Relaxed surfaces of HfGeTe (P4/nmm)

Miller indices refer to the conventional cell with roughly a = 3.8 Å, c = 8.3 Å. A slab's termination, or an adsorbate's site, needn't be the most stable one. Unless it was free, the lattice is the bulk crystal's, which may come from another functional.

A (001) slab (2 Ge, 2 Hf and 2 Te atoms), relaxed in RPBE:
6
Lattice="3.9302 0 0 0 3.9302 0 0 0 21.5194" pbc="T T F"
Te 2.948 2.948 7.342
Hf 0.983 0.983 8.641
Ge 2.948 0.983 10.76
Ge 0.983 2.948 10.76
Hf 2.948 2.948 12.879
Te 0.983 0.983 14.178

A (001) slab with H added as an adsorbate (4 Ge, 1 H, 4 Hf and 4 Te atoms), relaxed in RPBE with the first 8 atoms held:
13
Lattice="3.9302 3.9302 0 -3.9302 3.9302 0 0 0 21.5194" pbc="T T F"
Te -0.983 2.948 6.092
Te 2.948 2.948 6.092
Hf 0.983 0.983 7.391
Hf 0.983 4.913 7.391
Ge -0.983 0.983 9.51
Ge -2.948 2.948 9.51
Ge 0.983 2.948 9.51
Ge -0.983 4.913 9.51
H 2.897 4.913 11.201
Hf -0.982 3.025 11.662
Hf -0.982 6.8 11.662
Te -2.932 4.913 13.035
Te 0.962 4.913 13.042

A (001) slab with H added as an adsorbate (4 Ge, 1 H, 4 Hf and 4 Te atoms), relaxed in RPBE with the first 8 atoms held:
13
Lattice="3.9302 3.9302 0 -3.9302 3.9302 0 0 0 21.5194" pbc="T T F"
Te -0.983 2.948 6.092
Te 2.948 2.948 6.092
Hf 0.983 0.983 7.391
Hf 0.983 4.913 7.391
Ge -0.983 0.983 9.51
Ge -2.948 2.948 9.51
Ge 0.983 2.948 9.51
Ge -0.983 4.913 9.51
Hf -0.983 2.948 11.736
Hf 2.948 2.948 11.685
Te 0.983 0.983 12.955
Te 0.983 4.913 12.955
H 2.948 2.948 13.539

A (001) slab with CH3 added as an adsorbate (1 C, 4 Ge, 3 H, 4 Hf and 4 Te atoms), relaxed in RPBE with the first 8 atoms held:
16
Lattice="3.9302 3.9302 0 -3.9302 3.9302 0 0 0 21.5194" pbc="T T F"
Te -0.983 2.948 6.092
Te 2.948 2.948 6.092
Hf 0.983 0.983 7.391
Hf 0.983 4.913 7.391
Ge -0.983 0.983 9.51
Ge -2.948 2.948 9.51
Ge 0.983 2.948 9.51
Ge -0.983 4.913 9.51
Hf -0.983 2.948 11.572
Hf 2.947 2.948 11.572
Te 0.976 0.987 12.789
Te 0.985 4.912 12.978
C 0.956 0.997 15.004
H -0.081 0.834 15.312
H 1.32 1.977 15.326
H -2.321 4.12 15.349
